Trigonal CsLaPbF6 from first principles

This crystal was built from CsLaPbF6 (P3; itself a constructed crystal) by rearranging the Cs and Pb atoms into a pattern of space group P3.

HSE06: hybrid DFT (VASP), gave the structure
r2SCAN: meta-GGA DFT (VASP), relaxed for itself

Computing times, on virtual CPUs of a shared Intel Xeon server
Method | k-points | One run
HSE06 (VASP) | 3×3×2 | 16 min on 16 CPUs
r2SCAN (VASP) | 4×4×3 | 4.3 min on 8 CPUs
TASK (VASP) | 4×4×3 | 6.7 min on 4 CPUs
CAM-B3LYP (VASP) | 2×2×2 | 4.5 min on 12 CPUs
One run is the wall time to compute the 18-atom cell from scratch, at fixed geometry with those k-points, plus any analysis of its bands, orbitals and charges, which differs between methods. Semilocal runs correct the energies, forces and stresses of HSE06 (VASP) for a coarse k-mesh, and a single run's time leaves them out.

Spin-orbit coupling is left out of the properties listed below, though the crystal holds Pb. The HSE06 k-mesh is coarse, which can put its gap about 0.05 eV off.

The crystal is trigonal (P31c). Its primitive cell in extended XYZ format, in Å:
18
Lattice="6.8592 0 0 -3.4296 5.9402 0 0 0 7.8225" pbc="T T T"
F 1.858 0.04 1.905
F -0.895 5.589 5.816
F 2.535 4.311 1.905
F 1.858 3.921 5.816
F 5.896 1.589 1.905
F -0.963 2.371 5.816
F 4.043 3.419 3.879
F 4.369 3.231 7.79
F 4.369 0.729 3.879
F 4.043 0.541 7.79
F 1.876 1.792 3.879
F 1.876 2.169 7.79
Cs 0 0 7.365
Cs 0 3.96 3.454
Pb 0 0 3.359
Pb 0 3.96 7.271
La 3.43 1.98 1.875
La 3.43 1.98 5.786

Band gap (eV): HSE06 gives 6.79, r2SCAN gives 5.87
Formation energy (eV/atom): HSE06 gives −3.345, r2SCAN gives −3.508
Volume per atom (Å³): HSE06 gives 17.71, r2SCAN gives 17.39

In HSE06 the gap is indirect; the valence edge is mainly F p and Pb s. CAM-B3LYP typically makes a semiconductor's gap 2.5 eV too wide. The hybrid CAM-B3LYP in the program VASP disagrees on the band gap, giving 9.81 eV. PBEsol+D3 in the program GPAW has no result, as it didn't converge within the allowed steps.

At 0 K, the machine-learned potential PET-MAD-S 1.6 finds no imaginary vibration in a supercell of 72 atoms. In HSE06 another ordering, of space group P3, lies 11 meV/atom lower.